Relaxed structures from a DFT study of an adatom of Mo on free-standing monolayer MoS2 (2H) under 2% biaxial compression

They can include metastable forms and reference structures, such as a clean host or a free molecule. Learned potentials proposed many of the starting structures, and made any amorphous part.

A slab (Mo37S72, charge +1, net moment 5 μB), relaxed in rev-vdW-DF2:
109
Lattice="18.6397 0 0 -9.3199 16.1425 0 0 0 19" pbc="T T F"
S 9.321 1.795 7.139
S 7.767 4.483 7.138
S 10.875 4.483 7.139
S -3.107 7.17 7.142
S 0 7.163 7.147
S 3.108 7.17 7.141
S 6.216 7.173 7.139
S 9.32 7.175 7.138
S 12.425 7.173 7.139
S -4.665 9.866 7.142
S -1.555 9.864 7.138
S 1.556 9.864 7.138
S 4.665 9.867 7.142
S -3.116 12.56 7.148
S 0.001 12.557 7.138
S 3.117 12.561 7.148
S -1.557 15.248 7.142
S 1.558 15.248 7.142
S 0.001 1.766 7.243
S 3.102 1.79 7.182
S 6.208 1.795 7.151
S 12.434 1.795 7.153
S 15.54 1.79 7.183
S -1.553 4.468 7.169
S 1.554 4.468 7.168
S 4.659 4.478 7.151
S 13.982 4.478 7.152
S 7.771 9.869 7.152
S 10.868 9.869 7.152
S -6.227 12.563 7.169
S 6.227 12.563 7.169
S 9.32 12.562 7.182
S -7.79 15.259 7.243
S -4.673 15.253 7.169
S 4.675 15.254 7.17
S 7.791 15.26 7.244
Mo 6.22 0.002 8.743
Mo 9.32 0.001 8.73
Mo 12.42 0.002 8.744
Mo 7.77 2.692 8.732
Mo 10.871 2.692 8.733
Mo 3.113 5.385 8.742
Mo 6.217 5.381 8.732
Mo 9.32 5.38 8.728
Mo 12.424 5.382 8.733
Mo 15.528 5.385 8.744
Mo -1.554 8.071 8.731
Mo 1.555 8.071 8.73
Mo 4.662 8.07 8.729
Mo 7.768 8.067 8.732
Mo 10.873 8.068 8.733
Mo 13.978 8.07 8.73
Mo -3.107 10.76 8.731
Mo 0 10.761 8.726
Mo 3.108 10.761 8.731
Mo 6.212 10.755 8.743
Mo 12.428 10.754 8.743
Mo -1.552 13.453 8.731
Mo 1.553 13.453 8.731
Mo 3.124 0.01 8.787
Mo 15.517 0.01 8.788
Mo 1.572 2.7 8.787
Mo 4.668 2.694 8.755
Mo 13.974 2.694 8.757
Mo 17.07 2.7 8.788
Mo 0.001 5.38 8.752
Mo 9.32 10.753 8.756
Mo 7.767 13.432 8.787
Mo 10.873 13.431 8.787
Mo -4.661 13.452 8.753
Mo 4.661 13.452 8.753
Mo 0.001 0 8.854
S 6.232 1.797 10.333
S 9.32 1.794 10.321
S 12.409 1.797 10.334
S 4.673 4.497 10.333
S 7.772 4.486 10.321
S 10.869 4.486 10.321
S 13.968 4.498 10.334
S -3.11 7.185 10.324
S 0.001 7.186 10.326
S 3.111 7.184 10.323
S 6.214 7.173 10.321
S 9.32 7.169 10.321
S 12.426 7.174 10.322
S 7.761 9.847 10.334
S 10.879 9.847 10.334
S -4.653 9.857 10.324
S -1.551 9.866 10.318
S 1.552 9.866 10.318
S 4.653 9.856 10.324
S -3.096 12.549 10.327
S 3.097 12.549 10.327
S 0 12.553 10.318
S -1.542 15.243 10.324
S 1.543 15.243 10.325
S 3.136 1.81 10.368
S 15.507 1.81 10.369
S 0.002 1.909 10.437
S -1.567 4.52 10.351
S 1.569 4.519 10.35
S -6.19 12.525 10.351
S 6.191 12.525 10.351
S 9.32 12.523 10.368
S -7.666 15.187 10.436
S -4.622 15.24 10.351
S 4.623 15.24 10.351
S 7.668 15.188 10.437
Mo 0.004 0 11.862

A slab (Mo37S72, net moment 6 μB), relaxed in rev-vdW-DF2:
109
Lattice="18.6397 0 0 -9.3199 16.1425 0 0 0 19" pbc="T T F"
S -0.002 1.778 7.098
S 3.104 1.789 7.082
S 6.213 1.792 7.071
S 9.322 1.792 7.073
S 12.43 1.787 7.084
S 15.534 1.778 7.099
S -1.553 4.475 7.081
S 1.553 4.48 7.077
S 4.66 4.483 7.072
S 7.767 4.484 7.071
S 10.874 4.483 7.073
S 13.981 4.479 7.078
S -3.108 7.174 7.074
S 0.001 7.174 7.074
S 3.11 7.177 7.077
S 6.216 7.178 7.082
S 9.317 7.177 7.082
S 12.423 7.176 7.077
S -4.668 9.869 7.081
S -1.553 9.867 7.074
S 1.562 9.87 7.082
S 4.673 9.873 7.099
S 7.766 9.871 7.105
S 10.86 9.872 7.097
S -6.228 12.562 7.097
S -3.11 12.557 7.077
S 0.005 12.557 7.079
S 3.121 12.562 7.1
S 6.234 12.567 7.147
S 9.298 12.567 7.147
S -7.774 15.242 7.106
S -4.666 15.246 7.082
S -1.553 15.246 7.073
S 1.56 15.246 7.084
S 4.668 15.241 7.109
S 7.765 15.221 7.147
Mo 0.008 0.002 8.708
Mo 3.112 0.003 8.679
Mo 6.215 0.001 8.664
Mo 9.318 0.001 8.666
Mo 12.421 0.003 8.683
Mo 15.526 0.002 8.71
Mo -1.553 2.689 8.683
Mo 1.557 2.693 8.674
Mo 4.662 2.691 8.664
Mo 7.767 2.689 8.66
Mo 10.871 2.691 8.666
Mo 13.977 2.693 8.676
Mo -3.107 5.381 8.666
Mo 0 5.381 8.666
Mo 3.108 5.38 8.664
Mo 6.214 5.377 8.664
Mo 9.32 5.377 8.664
Mo 12.426 5.38 8.665
Mo -4.66 8.071 8.665
Mo -1.553 8.072 8.662
Mo 1.553 8.071 8.666
Mo 4.66 8.066 8.675
Mo 7.766 8.063 8.68
Mo 10.873 8.066 8.674
Mo -6.215 10.762 8.681
Mo -3.106 10.762 8.665
Mo 0 10.762 8.667
Mo 3.108 10.762 8.684
Mo 6.216 10.753 8.708
Mo 9.317 10.752 8.706
Mo -7.761 13.458 8.706
Mo -4.656 13.454 8.673
Mo -1.553 13.453 8.664
Mo 1.55 13.455 8.676
Mo 4.655 13.457 8.71
Mo 7.765 13.451 8.756
S 0.01 1.817 10.279
S 3.116 1.801 10.262
S 6.216 1.795 10.252
S 9.316 1.795 10.254
S 12.418 1.801 10.265
S 15.525 1.818 10.28
S -1.553 4.492 10.261
S 1.555 4.491 10.257
S 4.661 4.483 10.254
S 7.767 4.479 10.253
S 10.872 4.483 10.255
S 13.978 4.491 10.258
S -3.105 7.176 10.254
S -0.002 7.176 10.254
S 3.102 7.169 10.257
S 6.212 7.161 10.263
S 9.322 7.161 10.263
S 12.431 7.17 10.257
S 4.645 9.844 10.279
S 7.767 9.838 10.295
S 10.889 9.845 10.278
S -4.654 9.861 10.259
S -1.554 9.863 10.254
S 1.547 9.861 10.261
S -6.189 12.55 10.278
S -3.101 12.554 10.257
S -0.007 12.554 10.258
S 3.082 12.551 10.281
S -4.649 15.25 10.262
S -1.554 15.247 10.255
S 1.542 15.25 10.265
S -7.745 15.258 10.294
S 4.64 15.257 10.297
S 6.149 12.516 10.366
S 9.384 12.517 10.363
S 7.767 15.319 10.366
Mo 7.767 13.449 11.929

A slab (Mo37S72, charge -1, net moment 3 μB), relaxed in rev-vdW-DF2:
109
Lattice="18.6397 0 0 -9.3199 16.1425 0 0 0 19" pbc="T T F"
S 10.868 4.48 7.244
S 13.985 4.484 7.242
S -3.099 7.179 7.247
S 12.43 7.178 7.241
S -0.001 1.765 7.306
S 3.096 1.775 7.298
S 6.2 1.786 7.276
S 9.311 1.787 7.26
S 12.426 1.782 7.258
S 15.544 1.784 7.273
S -1.545 4.476 7.262
S 1.554 4.476 7.274
S 4.654 4.476 7.273
S 7.757 4.479 7.259
S 0.007 7.176 7.261
S 3.109 7.177 7.27
S 6.211 7.179 7.271
S 9.311 7.179 7.256
S -4.662 9.876 7.261
S -1.548 9.871 7.261
S 1.566 9.872 7.274
S 4.674 9.881 7.289
S 7.768 9.869 7.285
S 10.871 9.879 7.271
S -6.239 12.569 7.305
S -3.113 12.561 7.274
S 0.004 12.557 7.271
S 3.128 12.56 7.291
S -7.784 15.236 7.34
S -4.681 15.246 7.298
S -1.563 15.244 7.274
S 1.557 15.242 7.273
S 4.665 15.245 7.289
S 6.26 12.583 7.365
S 9.286 12.58 7.376
S 7.77 15.205 7.378
Mo 10.869 2.691 8.84
Mo 13.975 2.702 8.84
Mo -3.105 5.386 8.837
Mo 9.318 5.377 8.839
Mo 12.427 5.381 8.827
Mo -4.655 8.07 8.836
Mo -1.551 8.073 8.845
Mo 10.88 8.061 8.838
Mo 0.004 0.002 8.931
Mo 9.316 -0.001 8.857
Mo 12.423 0.003 8.868
Mo 15.502 0.016 8.892
Mo -1.556 2.697 8.872
Mo 1.551 2.697 8.879
Mo 4.657 2.688 8.872
Mo 7.763 2.688 8.853
Mo 0 5.386 8.854
Mo 3.105 5.382 8.861
Mo 6.211 5.378 8.855
Mo 1.554 8.073 8.857
Mo 4.658 8.07 8.863
Mo 7.767 8.066 8.865
Mo 6.24 10.743 8.89
Mo 9.316 10.726 8.888
Mo -6.209 10.756 8.871
Mo -3.103 10.76 8.854
Mo 0.002 10.761 8.858
Mo 3.112 10.765 8.876
Mo -4.655 13.447 8.879
Mo -7.764 13.455 8.931
Mo -1.553 13.45 8.862
Mo 1.551 13.451 8.865
Mo 4.658 13.483 8.894
Mo -6.219 16.139 8.909
Mo -3.11 16.14 8.872
Mo 7.776 13.457 8.991
S 9.322 1.798 10.438
S 12.421 1.809 10.437
S -1.561 4.501 10.444
S 7.771 4.484 10.437
S 10.877 4.487 10.423
S 13.975 4.497 10.423
S -3.107 7.175 10.429
S -0.004 7.179 10.442
S 6.213 7.166 10.449
S 9.33 7.162 10.435
S 12.434 7.165 10.422
S -4.649 9.85 10.443
S -1.552 9.859 10.442
S 0 1.832 10.481
S 3.107 1.806 10.476
S 6.218 1.796 10.455
S 15.506 1.836 10.455
S 1.55 4.5 10.455
S 4.661 4.489 10.451
S 3.103 7.175 10.45
S 7.772 9.839 10.488
S 10.895 9.821 10.452
S 1.551 9.863 10.452
S 4.659 9.851 10.463
S -6.181 12.536 10.48
S -3.095 12.544 10.455
S -0.002 12.551 10.452
S 3.094 12.56 10.466
S -7.764 15.247 10.528
S -4.649 15.24 10.476
S -1.549 15.244 10.452
S 1.546 15.249 10.452
S 4.641 15.263 10.49
S 6.146 12.515 10.618
S 9.482 12.392 10.695
S 7.708 15.472 10.697
Mo 7.838 13.493 11.759

A slab (Mo37S72, charge -2, net moment 2 μB), relaxed in rev-vdW-DF2:
109
Lattice="18.6397 0 0 -9.3199 16.1425 0 0 0 19" pbc="T T F"
S -1.553 9.865 7.249
S 1.553 9.865 7.249
S 0 12.555 7.249
S 3.102 1.792 7.282
S 6.2 1.794 7.265
S 9.32 1.794 7.256
S 12.44 1.793 7.268
S 15.538 1.791 7.285
S -1.545 4.466 7.276
S 1.544 4.467 7.275
S 4.653 4.473 7.266
S 7.764 4.483 7.256
S 10.877 4.482 7.257
S 13.987 4.472 7.268
S -3.104 7.171 7.253
S 0 7.165 7.257
S 3.104 7.173 7.253
S 6.214 7.175 7.256
S 9.32 7.178 7.257
S 12.427 7.174 7.257
S -4.661 9.868 7.253
S 4.661 9.869 7.253
S 7.773 9.877 7.267
S 10.867 9.876 7.266
S -6.225 12.572 7.274
S -3.115 12.56 7.256
S 3.114 12.56 7.258
S 6.224 12.572 7.275
S 9.319 12.561 7.284
S -4.68 15.247 7.273
S -1.557 15.245 7.252
S 1.557 15.244 7.253
S 4.68 15.247 7.276
S -0.001 1.742 7.363
S -7.812 15.272 7.362
S 7.811 15.272 7.364
Mo 7.766 2.69 8.846
Mo 10.874 2.69 8.847
Mo 3.105 5.388 8.848
Mo 6.213 5.381 8.846
Mo 9.32 5.381 8.844
Mo 12.427 5.381 8.848
Mo -4.657 8.073 8.842
Mo -1.552 8.075 8.842
Mo 1.552 8.075 8.842
Mo 4.657 8.073 8.841
Mo 7.767 8.072 8.847
Mo 10.874 8.072 8.847
Mo -6.206 10.76 8.849
Mo -3.103 10.761 8.841
Mo 0 10.762 8.839
Mo 3.102 10.761 8.842
Mo 6.207 10.76 8.849
Mo -1.551 13.449 8.841
Mo 1.55 13.449 8.842
Mo -3.102 16.138 8.848
Mo 0 16.139 8.841
Mo 3.101 16.137 8.85
Mo 3.113 0.028 8.881
Mo 15.526 0.027 8.884
Mo 1.581 2.682 8.882
Mo 4.656 2.689 8.87
Mo 13.984 2.688 8.873
Mo 17.059 2.682 8.884
Mo -3.105 5.387 8.85
Mo 0 5.381 8.861
Mo 9.32 10.766 8.871
Mo 7.787 13.432 8.883
Mo 10.853 13.432 8.882
Mo -4.66 13.452 8.859
Mo 4.66 13.452 8.862
Mo 0 0.001 8.988
S 6.219 1.789 10.442
S 9.319 1.79 10.432
S 12.419 1.789 10.444
S 1.565 4.501 10.45
S 4.66 4.492 10.443
S 7.767 4.484 10.434
S 10.873 4.484 10.435
S 13.98 4.492 10.445
S -3.104 7.183 10.435
S 0 7.183 10.437
S 3.105 7.183 10.434
S 6.211 7.176 10.432
S 9.32 7.174 10.434
S 12.43 7.176 10.433
S -4.652 9.863 10.434
S -1.551 9.867 10.432
S 1.55 9.867 10.432
S 4.652 9.862 10.434
S 7.76 9.861 10.444
S 10.881 9.862 10.443
S -6.204 12.538 10.45
S -3.1 12.552 10.436
S -0.001 12.552 10.432
S 3.099 12.551 10.437
S -4.64 15.247 10.449
S -1.548 15.24 10.433
S 1.546 15.239 10.434
S 3.11 1.796 10.495
S 15.53 1.795 10.498
S -1.564 4.501 10.451
S 6.204 12.537 10.451
S 9.32 12.551 10.496
S 4.639 15.246 10.452
S 0 1.96 10.698
S -7.624 15.163 10.695
S 7.622 15.162 10.699
Mo 0.001 0 11.751
